Relaxed structures from a DFT study of the etch step (*N)2(*NH)GeF + H2O(g) → (*N)2GeF(OH)···*NH2 (H2O adding across the Ge-N back bond (to *NH); Ge in place of the reacting Si atom) on β-Si3N4(0001) with 6.0 NH2 and 6.0 NH per nm²

They can include metastable forms, forms that only their symmetry keeps from distorting, and reference structures, such as a clean host or a free molecule. Many lattices were held, and may come from another functional. Learned potentials proposed many of the starting structures, and made any amorphous part.

A slab (1 F, 1 Ge, 43 H, 68 N and 44 Si atoms), relaxed in r2SCAN+rVV10 with the first 60 atoms held:
157
Lattice="13.1581 0 0 -6.5791 11.3953 0 0 0 25" pbc="T T F"
H 10.907 0.976 6
H 6.859 1.361 6
H 1.971 1.461 6
H 4.328 4.775 6
H 0.28 5.159 6
H 8.55 5.26 6
H -2.251 8.573 6
H 6.859 8.958 6
H 1.971 9.058 6
H 4.546 1.866 6.36
H -0.657 2.727 6.36
H 9.269 3.005 6.359
H -2.033 5.664 6.36
H 5.922 6.525 6.36
H 2.689 6.803 6.359
H 4.546 9.463 6.36
H -0.657 10.323 6.36
H -3.89 10.602 6.359
N 8.772 0 7.197
Si 10.487 0.212 7.197
Si 7.731 1.379 7.197
Si 1.52 2.207 7.197
N -0.203 2.392 7.197
N 4.609 2.426 7.197
N 8.752 2.779 7.197
N 2.193 3.798 7.197
Si 3.908 4.011 7.197
Si 1.152 5.177 7.197
Si 8.099 6.006 7.197
N -1.97 6.225 7.197
N 6.376 6.191 7.197
N 2.173 6.577 7.197
N -4.386 7.597 7.197
Si -2.672 7.809 7.197
Si 7.731 8.975 7.197
Si 1.52 9.804 7.197
N -0.203 9.989 7.197
N 4.609 10.023 7.197
N -4.406 10.375 7.197
N 4.386 0 8.649
N 10.985 1.02 8.649
N 1.97 1.372 8.649
N 6.783 1.406 8.649
Si 5.059 1.591 8.649
Si -1.152 2.42 8.649
Si 9.251 3.586 8.649
N -2.193 3.799 8.649
N 4.406 4.818 8.649
N 0.203 5.205 8.649
N 8.549 5.171 8.649
Si -1.52 5.389 8.649
Si 5.427 6.218 8.649
Si 2.672 7.384 8.649
N 4.386 7.597 8.649
N -2.173 8.617 8.649
N 1.97 8.969 8.649
N 6.782 9.003 8.649
Si 5.059 9.188 8.649
Si -1.152 10.017 8.649
Si -3.908 11.183 8.649
N 8.769 0.005 10.127
Si 10.49 0.201 10.101
Si 7.736 1.395 10.103
Si 1.506 2.214 10.085
N -0.221 2.396 10.106
N 4.617 2.416 10.094
N 8.758 2.796 10.096
N 2.192 3.803 10.142
Si 3.916 4.002 10.105
Si 1.157 5.195 10.107
Si 8.086 6.005 10.101
N -1.957 6.212 10.094
N 6.362 6.192 10.091
N 2.18 6.594 10.098
N -4.384 7.591 10.127
Si -2.665 7.797 10.102
Si 7.738 8.977 10.099
Si 1.506 9.81 10.099
N -0.218 9.988 10.093
N 4.617 10.013 10.092
N -4.388 10.37 10.086
N 1.983 1.348 11.491
Si -3.9 11.171 11.545
N 10.981 1.004 11.557
N 6.788 1.424 11.555
Si 5.067 1.583 11.553
Si -1.176 2.406 11.567
Si 9.244 3.606 11.558
N 4.42 4.808 11.557
N 0.219 5.222 11.568
N 8.532 5.178 11.556
Si -1.506 5.392 11.56
Si 5.422 6.217 11.553
Si 2.672 7.415 11.553
N 4.389 7.604 11.642
N -2.172 8.603 11.553
N 1.956 8.984 11.552
N 6.796 9.009 11.55
Si 5.08 9.191 11.554
Si -1.159 9.999 11.557
N -2.194 3.803 11.652
N -2.186 11.389 11.65
N 4.527 2.456 12.926
N 8.748 2.729 12.937
N 6.427 6.232 12.932
N -2.025 6.262 12.933
N 2.172 6.566 12.947
N -0.156 10.003 12.938
N 4.566 10.057 12.933
N -4.445 10.352 12.93
Si 10.469 0.228 13.025
Si 7.719 1.366 13.015
Ge 1.557 2.222 13.018
N -0.231 2.389 13.006
Si 3.926 4.056 13.036
Si 1.139 5.213 13.04
Si 8.121 6.022 13.016
Si -2.686 7.84 13.024
Si 7.717 8.975 13.023
Si 1.537 9.807 13.019
N 8.762 0.003 13.174
N 2.224 3.887 13.241
N -4.389 7.612 13.178
H 9.505 2.675 13.621
H -0.518 3.137 13.64
H -2.446 5.631 13.617
H 2.929 6.524 13.63
H 6.089 6.915 13.612
H 4.176 9.421 13.63
H -0.518 10.653 13.635
H 4.274 1.834 13.688
H -3.826 10.482 13.726
N 10.873 1.117 14.448
N 6.717 1.312 14.426
F 2.11 1.356 14.442
N 4.4 4.932 14.44
N 0.125 5.116 14.429
N 8.682 5.186 14.42
N -2.234 8.719 14.437
N 6.716 8.892 14.429
N 2.102 8.993 14.435
H 8.38 4.229 14.546
H 11.848 1.325 14.616
H 6.127 2.113 14.607
H 5.377 5.153 14.571
H -0.569 5.836 14.571
H 1.781 8.048 14.596
H -1.251 8.885 14.601
H 6.09 9.672 14.579
H 10.411 0.788 15.286
H 7.212 1.039 15.266
H 3.954 4.631 15.296
H 0.599 4.866 15.287
H 8.619 5.714 15.28
H -2.711 8.437 15.283
H 7.233 8.683 15.275
H 2.061 9.548 15.28

A slab (1 F, 1 Ge, 45 H, 68 N, 1 O and 44 Si atoms), relaxed in r2SCAN+rVV10 with the first 60 atoms held:
160
Lattice="13.1581 0 0 -6.5791 11.3953 0 0 0 25" pbc="T T F"
H 10.907 0.976 6
H 6.859 1.361 6
H 1.971 1.461 6
H 4.328 4.775 6
H 0.28 5.159 6
H 8.55 5.26 6
H -2.251 8.573 6
H 6.859 8.958 6
H 1.971 9.058 6
H 4.546 1.866 6.36
H -0.657 2.727 6.36
H 9.269 3.005 6.359
H -2.033 5.664 6.36
H 5.922 6.525 6.36
H 2.689 6.803 6.359
H 4.546 9.463 6.36
H -0.657 10.323 6.36
H -3.89 10.602 6.359
N 8.772 0 7.197
Si 10.487 0.212 7.197
Si 7.731 1.379 7.197
Si 1.52 2.207 7.197
N -0.203 2.392 7.197
N 4.609 2.426 7.197
N 8.752 2.779 7.197
N 2.193 3.798 7.197
Si 3.908 4.011 7.197
Si 1.152 5.177 7.197
Si 8.099 6.006 7.197
N -1.97 6.225 7.197
N 6.376 6.191 7.197
N 2.173 6.577 7.197
N -4.386 7.597 7.197
Si -2.672 7.809 7.197
Si 7.731 8.975 7.197
Si 1.52 9.804 7.197
N -0.203 9.989 7.197
N 4.609 10.023 7.197
N -4.406 10.375 7.197
N 4.386 0 8.649
N 10.985 1.02 8.649
N 1.97 1.372 8.649
N 6.783 1.406 8.649
Si 5.059 1.591 8.649
Si -1.152 2.42 8.649
Si 9.251 3.586 8.649
N -2.193 3.799 8.649
N 4.406 4.818 8.649
N 0.203 5.205 8.649
N 8.549 5.171 8.649
Si -1.52 5.389 8.649
Si 5.427 6.218 8.649
Si 2.672 7.384 8.649
N 4.386 7.597 8.649
N -2.173 8.617 8.649
N 1.97 8.969 8.649
N 6.782 9.003 8.649
Si 5.059 9.188 8.649
Si -1.152 10.017 8.649
Si -3.908 11.183 8.649
N 8.771 0.005 10.127
Si 10.491 0.202 10.103
Si 7.734 1.39 10.101
Si 1.505 2.212 10.085
N -0.222 2.399 10.106
N 4.615 2.414 10.096
N 8.756 2.793 10.093
N 2.192 3.801 10.143
Si 3.917 4.002 10.106
Si 1.159 5.195 10.107
Si 8.085 6.008 10.097
N -1.956 6.213 10.094
N 6.361 6.191 10.09
N 2.182 6.595 10.099
N -4.382 7.592 10.12
Si -2.665 7.798 10.1
Si 7.739 8.976 10.099
Si 1.507 9.809 10.101
N -0.217 9.989 10.093
N 4.621 10.015 10.096
N -4.389 10.371 10.087
N 1.974 1.343 11.496
Si 9.237 3.609 11.548
N 8.533 5.18 11.548
N 6.802 8.998 11.549
N 10.976 1.011 11.558
N 6.786 1.415 11.553
Si 5.064 1.578 11.554
Si -1.182 2.412 11.563
N 4.418 4.809 11.557
N 0.22 5.22 11.567
Si -1.504 5.395 11.558
Si 5.422 6.218 11.553
Si 2.677 7.42 11.554
N 4.394 7.608 11.647
N -2.171 8.602 11.551
N 1.962 8.987 11.551
Si 5.088 9.196 11.56
Si -1.156 9.997 11.558
Si -3.905 11.165 11.552
N 10.958 3.807 11.653
N -2.19 11.384 11.657
N 4.526 2.455 12.925
N 8.721 2.734 12.924
N 6.426 6.221 12.934
N -2.015 6.263 12.936
N 2.171 6.571 12.946
N -0.149 9.99 12.936
N 4.605 10.086 12.933
N -4.458 10.351 12.941
Si 10.467 0.229 13.029
Si 7.713 1.354 13.014
Ge 1.549 2.227 13.015
N -0.242 2.425 13.011
Si 3.927 4.056 13.038
Si 1.144 5.219 13.037
Si 8.121 6.018 13.007
Si -2.683 7.838 13.021
Si 7.713 8.961 13.03
Si 1.546 9.798 13.029
N 8.764 -0.001 13.173
N 2.223 3.886 13.241
N -4.382 7.601 13.156
H 9.433 2.782 13.646
H -0.468 3.245 13.583
H -2.435 5.63 13.618
H 2.915 6.551 13.643
H 6.086 6.908 13.611
H -0.525 10.614 13.649
H 4.304 1.838 13.7
H 4.381 9.467 13.708
H -3.82 10.457 13.726
N 6.726 1.309 14.432
H 11.643 1.737 14.45
N 4.397 4.926 14.444
N 0.127 5.113 14.426
N 8.677 5.18 14.419
N -2.243 8.72 14.433
N 6.736 8.827 14.445
N 2.102 8.998 14.445
N 10.905 1.046 14.49
F 2.064 1.352 14.458
H 6.152 2.112 14.647
H 8.277 4.268 14.592
H 5.37 5.161 14.577
H -0.564 5.838 14.566
H -1.263 8.871 14.625
H 1.775 8.07 14.664
H 6.352 9.687 14.83
H 10.166 1.294 15.132
H 7.255 8.384 15.195
H 7.178 0.95 15.262
H 3.948 4.631 15.3
H 0.606 4.875 15.285
H 8.664 5.744 15.26
H -2.76 8.49 15.27
H 2.234 9.569 15.267
H 12.295 0.251 15.581
H 0.665 0.35 15.574
O 6.511 11.344 16.062

A slab (1 F, 1 Ge, 45 H, 68 N, 1 O and 44 Si atoms), relaxed in r2SCAN+rVV10 with the first 60 atoms held:
160
Lattice="13.1581 0 0 -6.5791 11.3953 0 0 0 25" pbc="T T F"
H 10.907 0.976 6
H 6.859 1.361 6
H 1.971 1.461 6
H 4.328 4.775 6
H 0.28 5.159 6
H 8.55 5.26 6
H -2.251 8.573 6
H 6.859 8.958 6
H 1.971 9.058 6
H 4.546 1.866 6.36
H -0.657 2.727 6.36
H 9.269 3.005 6.359
H -2.033 5.664 6.36
H 5.922 6.525 6.36
H 2.689 6.803 6.359
H 4.546 9.463 6.36
H -0.657 10.323 6.36
H -3.89 10.602 6.359
N 8.772 0 7.197
Si 10.487 0.212 7.197
Si 7.731 1.379 7.197
Si 1.52 2.207 7.197
N -0.203 2.392 7.197
N 4.609 2.426 7.197
N 8.752 2.779 7.197
N 2.193 3.798 7.197
Si 3.908 4.011 7.197
Si 1.152 5.177 7.197
Si 8.099 6.006 7.197
N -1.97 6.225 7.197
N 6.376 6.191 7.197
N 2.173 6.577 7.197
N -4.386 7.597 7.197
Si -2.672 7.809 7.197
Si 7.731 8.975 7.197
Si 1.52 9.804 7.197
N -0.203 9.989 7.197
N 4.609 10.023 7.197
N -4.406 10.375 7.197
N 4.386 0 8.649
N 10.985 1.02 8.649
N 1.97 1.372 8.649
N 6.783 1.406 8.649
Si 5.059 1.591 8.649
Si -1.152 2.42 8.649
Si 9.251 3.586 8.649
N -2.193 3.799 8.649
N 4.406 4.818 8.649
N 0.203 5.205 8.649
N 8.549 5.171 8.649
Si -1.52 5.389 8.649
Si 5.427 6.218 8.649
Si 2.672 7.384 8.649
N 4.386 7.597 8.649
N -2.173 8.617 8.649
N 1.97 8.969 8.649
N 6.782 9.003 8.649
Si 5.059 9.188 8.649
Si -1.152 10.017 8.649
Si -3.908 11.183 8.649
N 8.77 0.004 10.127
Si 10.489 0.201 10.101
Si 7.736 1.394 10.102
Si 1.504 2.214 10.081
N -0.222 2.395 10.106
N 4.616 2.415 10.094
N 8.758 2.796 10.096
N 2.191 3.802 10.139
Si 3.916 4.002 10.106
Si 1.157 5.195 10.109
Si 8.085 6.006 10.101
N -1.957 6.213 10.094
N 6.362 6.194 10.091
N 2.18 6.595 10.098
N -4.384 7.592 10.127
Si -2.665 7.797 10.102
Si 7.738 8.978 10.1
Si 1.506 9.809 10.099
N -0.218 9.987 10.093
N 4.618 10.013 10.092
N -4.386 10.369 10.086
N 1.981 1.342 11.487
Si -3.897 11.168 11.545
N 10.979 1.003 11.557
N 6.789 1.422 11.555
Si 5.068 1.584 11.553
Si -1.182 2.407 11.565
Si 9.241 3.609 11.558
N 4.421 4.808 11.555
N 0.218 5.223 11.569
N 8.531 5.181 11.556
Si -1.505 5.393 11.561
Si 5.422 6.217 11.553
Si 2.672 7.414 11.554
N 4.39 7.604 11.643
N -2.173 8.604 11.554
N 1.956 8.984 11.552
N 6.797 9.016 11.552
Si 5.08 9.191 11.555
Si -1.157 9.998 11.557
N -2.196 3.805 11.651
N -2.185 11.388 11.651
N 4.53 2.459 12.923
N 8.746 2.73 12.937
N 6.427 6.23 12.932
N -2.02 6.263 12.936
N 2.17 6.568 12.949
N -0.157 10.002 12.939
N 4.563 10.057 12.934
N -4.441 10.359 12.939
Si 10.467 0.228 13.025
Si 7.718 1.367 13.015
Ge 1.549 2.235 12.993
N -0.237 2.39 13.005
Si 3.93 4.061 13.039
Si 1.136 5.217 13.045
Si 8.12 6.023 13.017
Si -2.684 7.838 13.025
Si 7.718 8.978 13.025
Si 1.537 9.805 13.021
N 8.76 0.002 13.175
N 2.224 3.887 13.217
N -4.388 7.615 13.178
H 9.502 2.679 13.622
H -0.513 3.147 13.636
H -2.431 5.632 13.625
H 2.925 6.522 13.634
H 6.081 6.901 13.62
H 4.172 9.421 13.629
H -0.519 10.652 13.636
H 4.32 1.843 13.702
H -3.787 10.444 13.713
N 10.87 1.119 14.448
N 6.718 1.317 14.429
N 0.146 5.093 14.444
N 8.683 5.19 14.422
N -2.237 8.723 14.437
N 6.716 8.893 14.43
N 2.103 8.994 14.437
F 2.081 1.412 14.477
N 4.377 4.926 14.45
H 11.842 1.339 14.612
H 6.156 2.135 14.625
H 8.378 4.235 14.55
H 5.346 5.149 14.619
H -0.544 5.808 14.623
H 1.79 8.048 14.601
H -1.252 8.882 14.598
H 6.087 9.67 14.583
H 10.41 0.793 15.287
H 7.214 1.025 15.262
H 3.873 4.656 15.289
H 0.645 4.805 15.281
H 8.617 5.72 15.281
H -2.704 8.42 15.282
H 7.228 8.676 15.276
H 2.069 9.549 15.282
H 2.2 2.824 15.721
O 2.227 3.549 16.368
H 2.175 3.112 17.223

A slab (1 F, 1 Ge, 45 H, 68 N, 1 O and 44 Si atoms), relaxed in r2SCAN+rVV10 with the first 60 atoms held:
160
Lattice="13.1581 0 0 -6.5791 11.3953 0 0 0 25" pbc="T T F"
H 10.907 0.976 6
H 6.859 1.361 6
H 1.971 1.461 6
H 4.328 4.775 6
H 0.28 5.159 6
H 8.55 5.26 6
H -2.251 8.573 6
H 6.859 8.958 6
H 1.971 9.058 6
H 4.546 1.866 6.36
H -0.657 2.727 6.36
H 9.269 3.005 6.359
H -2.033 5.664 6.36
H 5.922 6.525 6.36
H 2.689 6.803 6.359
H 4.546 9.463 6.36
H -0.657 10.323 6.36
H -3.89 10.602 6.359
N 8.772 0 7.197
Si 10.487 0.212 7.197
Si 7.731 1.379 7.197
Si 1.52 2.207 7.197
N -0.203 2.392 7.197
N 4.609 2.426 7.197
N 8.752 2.779 7.197
N 2.193 3.798 7.197
Si 3.908 4.011 7.197
Si 1.152 5.177 7.197
Si 8.099 6.006 7.197
N -1.97 6.225 7.197
N 6.376 6.191 7.197
N 2.173 6.577 7.197
N -4.386 7.597 7.197
Si -2.672 7.809 7.197
Si 7.731 8.975 7.197
Si 1.52 9.804 7.197
N -0.203 9.989 7.197
N 4.609 10.023 7.197
N -4.406 10.375 7.197
N 4.386 0 8.649
N 10.985 1.02 8.649
N 1.97 1.372 8.649
N 6.783 1.406 8.649
Si 5.059 1.591 8.649
Si -1.152 2.42 8.649
Si 9.251 3.586 8.649
N -2.193 3.799 8.649
N 4.406 4.818 8.649
N 0.203 5.205 8.649
N 8.549 5.171 8.649
Si -1.52 5.389 8.649
Si 5.427 6.218 8.649
Si 2.672 7.384 8.649
N 4.386 7.597 8.649
N -2.173 8.617 8.649
N 1.97 8.969 8.649
N 6.782 9.003 8.649
Si 5.059 9.188 8.649
Si -1.152 10.017 8.649
Si -3.908 11.183 8.649
N 8.769 0.003 10.127
Si 10.489 0.201 10.101
Si 7.735 1.393 10.104
Si 1.505 2.213 10.083
N -0.222 2.396 10.105
N 4.615 2.415 10.096
N 8.758 2.795 10.096
N 2.191 3.801 10.143
Si 3.916 4.003 10.106
Si 1.157 5.195 10.109
Si 8.086 6.006 10.1
N -1.955 6.213 10.095
N 6.363 6.193 10.089
N 2.18 6.594 10.098
N -4.384 7.592 10.128
Si -2.664 7.797 10.102
Si 7.738 8.979 10.099
Si 1.506 9.808 10.1
N -0.217 9.987 10.092
N 4.618 10.014 10.092
N -4.386 10.37 10.086
N 1.979 1.343 11.49
Si 5.421 6.219 11.55
Si -3.896 11.169 11.545
N 10.979 1.004 11.557
N 6.789 1.421 11.557
Si 5.068 1.583 11.554
Si -1.181 2.407 11.564
Si 9.24 3.607 11.558
N 4.417 4.812 11.555
N 0.22 5.222 11.572
N 8.531 5.18 11.555
Si -1.505 5.392 11.562
Si 2.673 7.414 11.555
N 4.39 7.607 11.64
N -2.17 8.602 11.554
N 1.955 8.981 11.553
N 6.798 9.017 11.551
Si 5.08 9.193 11.554
Si -1.157 9.998 11.556
N -2.184 11.387 11.648
N -2.197 3.804 11.651
N 4.529 2.457 12.921
N 8.742 2.732 12.938
N 6.429 6.244 12.925
N -2.024 6.26 12.936
N 2.18 6.561 12.95
N -0.157 10.001 12.939
N 4.563 10.058 12.932
N -4.434 10.351 12.934
Si 10.465 0.229 13.025
Si 7.714 1.369 13.022
Ge 1.551 2.232 13.003
N -0.234 2.397 13
Si 3.938 4.06 13.042
Si 1.144 5.212 13.044
Si 8.12 6.024 13.014
Si -2.683 7.839 13.024
Si 7.72 8.977 13.023
Si 1.538 9.807 13.02
N 8.76 0.004 13.175
N 2.23 3.882 13.245
N -4.386 7.614 13.18
H 9.495 2.685 13.626
H -0.519 3.145 13.636
H -2.448 5.629 13.618
H 2.938 6.51 13.633
H 6.089 6.926 13.606
H 4.172 9.422 13.628
H -0.516 10.659 13.63
H 4.411 1.868 13.738
H -3.783 10.44 13.709
N 10.873 1.12 14.446
N 6.726 1.297 14.439
N 4.415 4.939 14.44
N 0.132 5.112 14.434
N 8.676 5.188 14.42
N -2.233 8.722 14.438
N 6.717 8.894 14.427
N 2.105 8.993 14.433
F 2.032 1.346 14.465
H 8.363 4.234 14.546
H 5.399 5.167 14.503
H 11.847 1.331 14.613
H -0.564 5.832 14.572
H 1.8 8.043 14.593
H -1.248 8.888 14.593
H 6.088 9.671 14.581
H 6.135 2.074 14.703
H 10.407 0.803 15.285
H 7.205 0.933 15.252
H 4.1 4.487 15.293
H 0.62 4.885 15.291
H 8.598 5.717 15.279
H -2.695 8.415 15.284
H 7.223 8.669 15.275
H 2.077 9.543 15.281
H 3.172 2.001 15.644
O 3.926 2.359 16.146
H 4.038 1.748 16.88

A slab (1 F, 1 Ge, 45 H, 68 N, 1 O and 44 Si atoms), relaxed in r2SCAN+rVV10 with the first 60 atoms held:
160
Lattice="13.1581 0 0 -6.5791 11.3953 0 0 0 25" pbc="T T F"
H 10.907 0.976 6
H 6.859 1.361 6
H 1.971 1.461 6
H 4.328 4.775 6
H 0.28 5.159 6
H 8.55 5.26 6
H -2.251 8.573 6
H 6.859 8.958 6
H 1.971 9.058 6
H 4.546 1.866 6.36
H -0.657 2.727 6.36
H 9.269 3.005 6.359
H -2.033 5.664 6.36
H 5.922 6.525 6.36
H 2.689 6.803 6.359
H 4.546 9.463 6.36
H -0.657 10.323 6.36
H -3.89 10.602 6.359
N 8.772 0 7.197
Si 10.487 0.212 7.197
Si 7.731 1.379 7.197
Si 1.52 2.207 7.197
N -0.203 2.392 7.197
N 4.609 2.426 7.197
N 8.752 2.779 7.197
N 2.193 3.798 7.197
Si 3.908 4.011 7.197
Si 1.152 5.177 7.197
Si 8.099 6.006 7.197
N -1.97 6.225 7.197
N 6.376 6.191 7.197
N 2.173 6.577 7.197
N -4.386 7.597 7.197
Si -2.672 7.809 7.197
Si 7.731 8.975 7.197
Si 1.52 9.804 7.197
N -0.203 9.989 7.197
N 4.609 10.023 7.197
N -4.406 10.375 7.197
N 4.386 0 8.649
N 10.985 1.02 8.649
N 1.97 1.372 8.649
N 6.783 1.406 8.649
Si 5.059 1.591 8.649
Si -1.152 2.42 8.649
Si 9.251 3.586 8.649
N -2.193 3.799 8.649
N 4.406 4.818 8.649
N 0.203 5.205 8.649
N 8.549 5.171 8.649
Si -1.52 5.389 8.649
Si 5.427 6.218 8.649
Si 2.672 7.384 8.649
N 4.386 7.597 8.649
N -2.173 8.617 8.649
N 1.97 8.969 8.649
N 6.782 9.003 8.649
Si 5.059 9.188 8.649
Si -1.152 10.017 8.649
Si -3.908 11.183 8.649
N 8.769 0.005 10.125
Si 10.489 0.201 10.102
Si 7.736 1.395 10.102
Si 1.505 2.215 10.08
N -0.222 2.395 10.105
N 4.616 2.416 10.094
N 8.758 2.796 10.096
N 2.191 3.802 10.142
Si 3.915 4.003 10.106
Si 1.156 5.196 10.111
Si 8.085 6.005 10.101
N -1.956 6.212 10.095
N 6.361 6.192 10.092
N 2.181 6.595 10.098
N -4.384 7.591 10.127
Si -2.664 7.796 10.102
Si 7.738 8.977 10.099
Si 1.507 9.809 10.099
N -0.218 9.988 10.093
N 4.617 10.014 10.093
N -4.387 10.37 10.085
N 1.984 1.344 11.484
Si -3.896 11.167 11.543
N 10.977 1.003 11.558
N 6.788 1.424 11.555
Si 5.068 1.584 11.552
Si -1.181 2.405 11.564
Si 9.242 3.608 11.558
N 4.418 4.808 11.557
N 0.221 5.222 11.572
N 8.53 5.179 11.556
Si -1.502 5.392 11.563
Si 5.42 6.218 11.554
Si 2.67 7.414 11.554
N 4.388 7.605 11.646
N -2.172 8.605 11.553
N 1.957 8.985 11.552
N 6.796 9.014 11.551
Si 5.079 9.193 11.557
Si -1.156 9.999 11.556
N -2.195 3.804 11.652
N -2.184 11.389 11.651
N 4.525 2.459 12.924
N 8.745 2.732 12.938
N 6.426 6.23 12.933
N -2.026 6.264 12.932
N 2.162 6.567 12.946
N -0.154 10.003 12.938
N 4.57 10.062 12.937
N -4.437 10.353 12.933
Si 10.474 0.233 13.033
Si 7.721 1.366 13.014
Ge 1.552 2.233 12.991
N -0.233 2.378 13
Si 3.924 4.06 13.039
Si 8.12 6.022 13.016
Si -2.686 7.84 13.023
Si 7.717 8.977 13.023
Si 1.54 9.807 13.02
Si 1.13 5.216 13.059
N 8.764 0.003 13.175
N 2.22 3.885 13.242
N -4.39 7.613 13.179
H 9.506 2.671 13.617
H -2.446 5.632 13.616
H 2.903 6.55 13.646
H 6.083 6.908 13.616
H 4.189 9.426 13.638
H -0.515 10.655 13.634
H 4.299 1.84 13.695
H -0.535 3.098 13.657
H -3.784 10.438 13.708
N 6.717 1.315 14.426
F 2.094 1.36 14.446
N 4.394 4.93 14.443
N 8.683 5.189 14.421
N -2.238 8.725 14.435
N 6.72 8.899 14.433
N 2.099 8.992 14.438
N 10.855 1.125 14.456
H 8.387 4.231 14.548
N 0.153 5.132 14.453
H 6.146 2.129 14.614
H 5.367 5.151 14.597
H -0.603 5.772 14.629
H 1.757 8.057 14.612
H -1.252 8.884 14.592
H 6.106 9.687 14.594
H 11.803 1.379 14.696
H 0.408 4.55 15.237
H 10.328 0.856 15.276
H 7.211 1.032 15.263
H 3.906 4.681 15.292
H 8.622 5.718 15.281
H -2.698 8.415 15.281
H 7.235 8.668 15.273
H 2.076 9.556 15.277
H 1.012 1.968 15.725
O 0.301 2.444 16.19
H 0.374 2.166 17.107

A slab (1 F, 1 Ge, 45 H, 68 N, 1 O and 44 Si atoms), relaxed in r2SCAN+rVV10 with the first 60 atoms held:
160
Lattice="13.1581 0 0 -6.5791 11.3953 0 0 0 25" pbc="T T F"
H 10.907 0.976 6
H 6.859 1.361 6
H 1.971 1.461 6
H 4.328 4.775 6
H 0.28 5.159 6
H 8.55 5.26 6
H -2.251 8.573 6
H 6.859 8.958 6
H 1.971 9.058 6
H 4.546 1.866 6.36
H -0.657 2.727 6.36
H 9.269 3.005 6.359
H -2.033 5.664 6.36
H 5.922 6.525 6.36
H 2.689 6.803 6.359
H 4.546 9.463 6.36
H -0.657 10.323 6.36
H -3.89 10.602 6.359
N 8.772 0 7.197
Si 10.487 0.212 7.197
Si 7.731 1.379 7.197
Si 1.52 2.207 7.197
N -0.203 2.392 7.197
N 4.609 2.426 7.197
N 8.752 2.779 7.197
N 2.193 3.798 7.197
Si 3.908 4.011 7.197
Si 1.152 5.177 7.197
Si 8.099 6.006 7.197
N -1.97 6.225 7.197
N 6.376 6.191 7.197
N 2.173 6.577 7.197
N -4.386 7.597 7.197
Si -2.672 7.809 7.197
Si 7.731 8.975 7.197
Si 1.52 9.804 7.197
N -0.203 9.989 7.197
N 4.609 10.023 7.197
N -4.406 10.375 7.197
N 4.386 0 8.649
N 10.985 1.02 8.649
N 1.97 1.372 8.649
N 6.783 1.406 8.649
Si 5.059 1.591 8.649
Si -1.152 2.42 8.649
Si 9.251 3.586 8.649
N -2.193 3.799 8.649
N 4.406 4.818 8.649
N 0.203 5.205 8.649
N 8.549 5.171 8.649
Si -1.52 5.389 8.649
Si 5.427 6.218 8.649
Si 2.672 7.384 8.649
N 4.386 7.597 8.649
N -2.173 8.617 8.649
N 1.97 8.969 8.649
N 6.782 9.003 8.649
Si 5.059 9.188 8.649
Si -1.152 10.017 8.649
Si -3.908 11.183 8.649
N 8.768 0.005 10.123
Si 10.489 0.202 10.103
Si 7.737 1.396 10.102
Si 1.505 2.215 10.081
N -0.221 2.394 10.108
N 4.617 2.417 10.093
N 8.76 2.797 10.097
N 2.191 3.803 10.139
Si 3.914 4.001 10.103
Si 1.156 5.195 10.108
Si 8.089 6.005 10.101
N -1.958 6.212 10.096
N 6.364 6.193 10.089
N 2.18 6.595 10.097
N 8.773 7.593 10.129
Si -2.665 7.797 10.103
Si 7.737 8.98 10.101
Si 1.505 9.811 10.097
N -0.219 9.988 10.094
N 4.616 10.012 10.091
N -4.389 10.372 10.087
N 1.994 1.354 11.485
Si 5.42 6.216 11.544
N 1.955 8.985 11.549
Si -3.899 11.173 11.545
N 10.98 0.999 11.56
N 6.789 1.427 11.554
Si 5.069 1.586 11.552
Si -1.173 2.397 11.573
Si 9.248 3.605 11.561
N 4.416 4.811 11.551
N 0.219 5.222 11.569
N 8.538 5.181 11.556
Si -1.504 5.391 11.563
Si 2.667 7.415 11.552
N 4.387 7.602 11.646
N -2.176 8.605 11.554
N 6.793 9.016 11.555
Si 5.076 9.191 11.554
Si -1.161 9.999 11.558
N -2.189 3.8 11.659
N -2.186 11.39 11.653
N 4.537 2.465 12.923
N 8.749 2.731 12.942
N 6.432 6.217 12.921
N -2.018 6.269 12.934
N 2.163 6.571 12.948
N -0.16 9.997 12.94
N 4.546 10.042 12.94
N -4.453 10.362 12.934
Si 10.472 0.23 13.037
Si 7.719 1.368 13.014
Ge 1.565 2.236 13.003
N -0.219 2.354 13.004
Si 3.929 4.061 13.032
Si 1.132 5.216 13.045
Si 8.129 6.022 13.016
Si -2.684 7.844 13.029
Si 7.718 8.977 13.03
Si 1.533 9.812 13.014
N 8.76 0.005 13.161
N 2.227 3.896 13.236
N -4.39 7.615 13.181
H 9.509 2.679 13.624
H -2.416 5.638 13.63
H 2.913 6.54 13.638
H 6.04 6.829 13.631
H 4.049 9.412 13.575
H -0.522 10.647 13.637
H 4.284 1.845 13.686
H -0.561 3.009 13.705
H -3.819 10.473 13.72
N 6.719 1.306 14.425
F 2.212 1.396 14.423
N 4.409 4.932 14.443
N 0.133 5.112 14.439
N 8.678 5.195 14.424
N -2.25 8.731 14.437
N 2.115 9 14.426
H 5.841 9.381 14.446
N 10.869 1.098 14.471
N 6.775 8.994 14.473
H 6.13 2.105 14.617
H 8.396 4.237 14.571
H 5.398 5.067 14.602
H -0.553 5.831 14.619
H 1.78 8.064 14.606
H -1.277 8.903 14.639
H 11.831 1.059 14.8
H 10.268 0.825 15.241
H 6.89 8.264 15.159
H 7.208 1.017 15.263
H 3.935 4.63 15.284
H 0.582 4.784 15.283
H 8.695 5.729 15.282
H -2.792 8.545 15.269
H 2.112 9.563 15.267
H 6.943 10.713 15.518
H 1.017 0.677 15.62
O 0.282 0.169 15.987
